Relaxed structures: Pm-3m Rb3AuO(110) on P-3m1 MgCl2(0001)

3 cells of Rb3AuO(110) on 11 of MgCl2(0001), with [1-11] along [5-4-10]; the film is strained by +2.4% and −4.0% in the plane and −0.2% along its normal. The learned potential PET-MAD placed the film on the substrate, for up to three pairs of terminations. DFT then relaxed up to 6 Å on each side of the interface, with the rest of the substrate held and the rest of the film rigid, and the same atoms of each slab alone.

The interface (18 Au, 88 Cl, 44 Mg, 18 O and 54 Rb atoms), relaxed in r2SCAN+rVV10:
222
Lattice="-1.8074 9.3914 0 -12.6517 -3.1305 0 0 0 60.48" pbc="T T F"
Cl -10.848 -2.091 7.689
Cl -12.655 1.04 7.689
Cl -9.04 1.04 7.689
Cl -5.426 1.04 7.689
Cl -1.811 1.04 7.689
Cl -10.848 4.17 7.689
Cl -7.233 4.17 7.689
Cl -3.618 4.17 7.689
Cl -9.04 7.301 7.689
Cl -5.426 7.301 7.689
Cl -1.811 7.301 7.689
Mg -10.851 -0.005 9.067
Mg -7.236 -0.005 9.067
Mg -3.621 -0.005 9.067
Mg -12.658 3.126 9.067
Mg -9.043 3.126 9.067
Mg -5.429 3.126 9.067
Mg -1.814 3.126 9.067
Mg -10.851 6.256 9.067
Mg -7.236 6.256 9.067
Mg -3.621 6.256 9.067
Mg -1.814 9.387 9.067
Cl -12.656 -1.048 10.432
Cl -9.042 -1.048 10.432
Cl -5.427 -1.048 10.432
Cl -10.849 2.082 10.432
Cl -7.234 2.082 10.432
Cl -3.62 2.082 10.432
Cl -12.656 5.213 10.432
Cl -9.042 5.213 10.432
Cl -5.427 5.213 10.432
Cl -1.812 5.213 10.432
Cl -3.62 8.343 10.432
Cl -10.844 -2.087 13.525
Cl -12.652 1.043 13.525
Cl -9.037 1.044 13.525
Cl -5.422 1.044 13.525
Cl -1.807 1.043 13.525
Cl -10.844 4.174 13.525
Cl -7.229 4.174 13.525
Cl -3.615 4.174 13.525
Cl -9.037 7.304 13.525
Cl -5.422 7.304 13.525
Cl -1.807 7.304 13.525
Mg -10.844 0 14.891
Mg -7.229 0 14.891
Mg -3.615 0 14.891
Mg 0 0 14.891
Mg -12.652 3.131 14.891
Mg -9.037 3.13 14.891
Mg -5.422 3.131 14.891
Mg -1.807 3.131 14.891
Mg -10.844 6.261 14.891
Mg -7.229 6.261 14.891
Mg -3.615 6.261 14.891
Cl -12.652 -1.044 16.257
Cl -9.037 -1.044 16.257
Cl -5.422 -1.044 16.257
Cl -10.844 2.087 16.257
Cl -7.229 2.087 16.257
Cl -3.615 2.087 16.257
Cl -12.652 5.218 16.257
Cl -9.037 5.218 16.257
Cl -5.422 5.218 16.257
Cl -1.807 5.218 16.257
Cl -3.615 8.348 16.257
Cl -10.844 -2.087 19.37
Cl -12.652 1.043 19.37
Cl -9.037 1.044 19.37
Cl -5.422 1.044 19.37
Cl -1.807 1.043 19.37
Cl -10.844 4.174 19.37
Cl -7.229 4.174 19.37
Cl -3.615 4.174 19.37
Cl -9.037 7.304 19.37
Cl -5.422 7.304 19.37
Cl -1.807 7.304 19.37
Mg -10.844 0 20.736
Mg -7.229 0 20.736
Mg -3.615 0 20.736
Mg 0 0 20.736
Mg -12.652 3.131 20.736
Mg -9.037 3.13 20.736
Mg -5.422 3.131 20.736
Mg -1.807 3.131 20.736
Mg -10.844 6.261 20.736
Mg -7.229 6.261 20.736
Mg -3.615 6.261 20.736
Cl -12.652 -1.044 22.102
Cl -9.037 -1.044 22.102
Cl -5.422 -1.044 22.102
Cl -10.844 2.087 22.102
Cl -7.229 2.087 22.102
Cl -3.615 2.087 22.102
Cl -12.652 5.218 22.102
Cl -9.037 5.218 22.102
Cl -5.422 5.218 22.102
Cl -1.807 5.218 22.102
Cl -3.615 8.348 22.102
Cl -10.827 -2.094 25.141
Cl -12.661 1.047 25.146
Cl -9.036 1.061 25.14
Cl -1.803 7.313 25.128
Cl -5.416 1.054 25.161
Cl -1.802 1.055 25.154
Cl -10.828 4.18 25.154
Cl -7.217 4.181 25.17
Cl -3.613 4.166 25.153
Cl -9.031 7.3 25.167
Cl -5.442 7.323 25.153
Mg -12.629 -3.119 26.509
Mg -10.85 0 26.487
Mg -7.233 0.01 26.491
Mg -3.612 0.02 26.523
Mg -12.65 3.144 26.489
Mg -9.026 3.141 26.53
Mg -5.409 3.141 26.548
Mg -1.805 3.122 26.539
Mg -10.84 6.251 26.544
Mg -7.228 6.261 26.542
Mg -3.623 6.27 26.473
Cl -12.634 -1.038 27.899
Cl -9.045 -1.033 27.875
Cl -5.43 -1.031 27.922
Cl -10.843 2.08 27.885
Cl -7.227 2.088 27.901
Cl -3.609 2.091 27.924
Cl -12.653 5.206 27.903
Cl -9.031 5.219 27.924
Cl -5.401 5.242 27.91
Cl -1.821 5.233 27.877
Cl -3.594 8.357 27.862
Rb -5.075 7.505 30.726
Rb -7.924 0.21 30.77
Rb -12.75 2.341 30.758
Rb -11.5 -1.441 31.464
Rb -3.65 3.812 31.456
Rb -8.519 5.818 31.557
O -0.958 3.411 31.935
O -8.812 -1.833 31.962
O -5.819 5.456 31.969
Au -4.965 0.559 32.337
Au -9.791 2.591 32.346
Au -2.035 7.821 32.286
Rb -1.797 1.367 33.753
Rb -6.6 3.437 33.774
Rb -11.479 5.536 33.763
Rb -8.222 -0.364 34.18
Rb -13.033 1.721 34.169
Rb -5.188 6.942 34.166
Au -11.282 -0.911 35.869
O -2.546 -0.389 35.869
Rb -4.956 0.655 35.869
O -7.366 1.698 35.869
Rb -9.775 2.741 35.869
O -12.185 3.785 35.869
Au -3.45 4.307 35.869
Au -8.269 6.394 35.869
Rb -1.944 7.959 35.869
Rb -8.119 -0.128 37.796
Rb -1.793 1.437 37.796
Rb -12.938 1.959 37.796
Rb -6.613 3.524 37.796
Rb -11.432 5.611 37.796
Rb -5.106 7.176 37.796
O -8.872 -1.954 39.724
Rb -11.282 -0.911 39.724
Au -4.956 0.655 39.724
Au -9.775 2.741 39.724
O -1.04 3.263 39.724
Rb -3.45 4.307 39.724
O -5.859 5.35 39.724
Rb -8.269 6.394 39.724
Au -1.944 7.959 39.724
Rb -8.119 -0.128 41.651
Rb -1.793 1.437 41.651
Rb -12.938 1.959 41.651
Rb -6.613 3.524 41.651
Rb -11.432 5.611 41.651
Rb -5.106 7.176 41.651
Au -11.282 -0.911 43.579
O -2.546 -0.389 43.579
Rb -4.956 0.655 43.579
O -7.366 1.698 43.579
Rb -9.775 2.741 43.579
O -12.185 3.785 43.579
Au -3.45 4.307 43.579
Au -8.269 6.394 43.579
Rb -1.944 7.959 43.579
Rb -8.119 -0.128 45.506
Rb -1.793 1.437 45.506
Rb -12.938 1.959 45.506
Rb -6.613 3.524 45.506
Rb -11.432 5.611 45.506
Rb -5.106 7.176 45.506
O -8.872 -1.954 47.434
Rb -11.282 -0.911 47.434
Au -4.956 0.655 47.434
Au -9.775 2.741 47.434
O -1.04 3.263 47.434
Rb -3.45 4.307 47.434
O -5.859 5.35 47.434
Rb -8.269 6.394 47.434
Au -1.944 7.959 47.434
Rb -1.871 1.228 49.156
Rb -6.69 3.315 49.156
Rb -11.51 5.402 49.156
Rb -8.14 -0.218 49.503
Rb -12.96 1.869 49.503
Rb -5.128 7.087 49.503
Au -11.355 -1.135 51.022
Au -3.523 4.083 51.022
Au -8.342 6.17 51.022
O -2.476 -0.241 51.371
O -7.296 1.846 51.371
O -12.115 3.933 51.371
Rb -5.173 0.12 51.65
Rb -9.993 2.207 51.65
Rb -2.161 7.424 51.65
Rb -1.662 1.697 52.774
Rb -6.481 3.784 52.774
Rb -11.301 5.871 52.774

The strained slab of Pm-3m Rb3AuO(110) alone (18 Au, 18 O and 54 Rb atoms), relaxed in r2SCAN+rVV10:
90
Lattice="-1.8074 9.3914 0 -12.6517 -3.1305 0 0 0 35.84" pbc="T T F"
Rb -7.971 0.167 6.852
Rb -12.788 2.252 6.852
Rb -4.96 7.476 6.853
Rb -11.489 -1.432 7.949
Rb -3.655 3.792 7.955
Rb -8.475 5.876 7.951
O -8.783 -1.782 8.21
O -0.949 3.435 8.211
O -5.77 5.526 8.21
Au -5.002 0.471 8.576
Au -9.82 2.557 8.576
Au -1.99 7.769 8.575
Rb -1.799 1.362 10.066
Rb -6.624 3.452 10.068
Rb -11.443 5.537 10.065
Rb -8.185 -0.317 10.415
Rb -13.005 1.769 10.415
Rb -5.171 6.985 10.417
Au -11.266 -0.893 12.133
O -2.53 -0.372 12.133
Rb -4.94 0.672 12.133
O -7.35 1.715 12.133
Rb -9.76 2.759 12.133
O -12.17 3.802 12.133
Au -3.434 4.324 12.133
Au -8.254 6.411 12.133
Rb -1.928 7.976 12.133
Rb -8.103 -0.111 14.061
Rb -1.777 1.454 14.061
Rb -12.923 1.976 14.061
Rb -6.597 3.542 14.061
Rb -11.417 5.628 14.061
Rb -5.091 7.194 14.061
O -8.856 -1.937 15.989
Rb -11.266 -0.893 15.989
Au -4.94 0.672 15.989
Au -9.76 2.759 15.989
O -1.024 3.281 15.989
Rb -3.434 4.324 15.989
O -5.844 5.368 15.989
Rb -8.254 6.411 15.989
Au -1.928 7.976 15.989
Rb -8.103 -0.111 17.916
Rb -1.777 1.454 17.916
Rb -12.923 1.976 17.916
Rb -6.597 3.542 17.916
Rb -11.417 5.628 17.916
Rb -5.091 7.194 17.916
Au -11.266 -0.893 19.843
O -2.53 -0.372 19.843
Rb -4.94 0.672 19.843
O -7.35 1.715 19.843
Rb -9.76 2.759 19.843
O -12.17 3.802 19.843
Au -3.434 4.324 19.843
Au -8.254 6.411 19.843
Rb -1.928 7.976 19.843
Rb -8.103 -0.111 21.771
Rb -1.777 1.454 21.771
Rb -12.923 1.976 21.771
Rb -6.597 3.542 21.771
Rb -11.417 5.628 21.771
Rb -5.091 7.194 21.771
O -8.856 -1.937 23.699
Rb -11.266 -0.893 23.699
Au -4.94 0.672 23.699
Au -9.76 2.759 23.699
O -1.024 3.281 23.699
Rb -3.434 4.324 23.699
O -5.844 5.368 23.699
Rb -8.254 6.411 23.699
Au -1.928 7.976 23.699
Rb -1.855 1.245 25.42
Rb -6.675 3.332 25.42
Rb -11.494 5.419 25.42
Rb -8.125 -0.2 25.768
Rb -12.944 1.887 25.768
Rb -5.112 7.104 25.768
Au -11.339 -1.117 27.287
Au -3.507 4.1 27.287
Au -8.327 6.187 27.287
O -2.46 -0.224 27.635
O -7.28 1.863 27.635
O -12.1 3.95 27.635
Rb -5.158 0.137 27.915
Rb -9.977 2.224 27.915
Rb -2.145 7.441 27.915
Rb -1.646 1.715 29.038
Rb -6.466 3.802 29.038
Rb -11.285 5.889 29.038
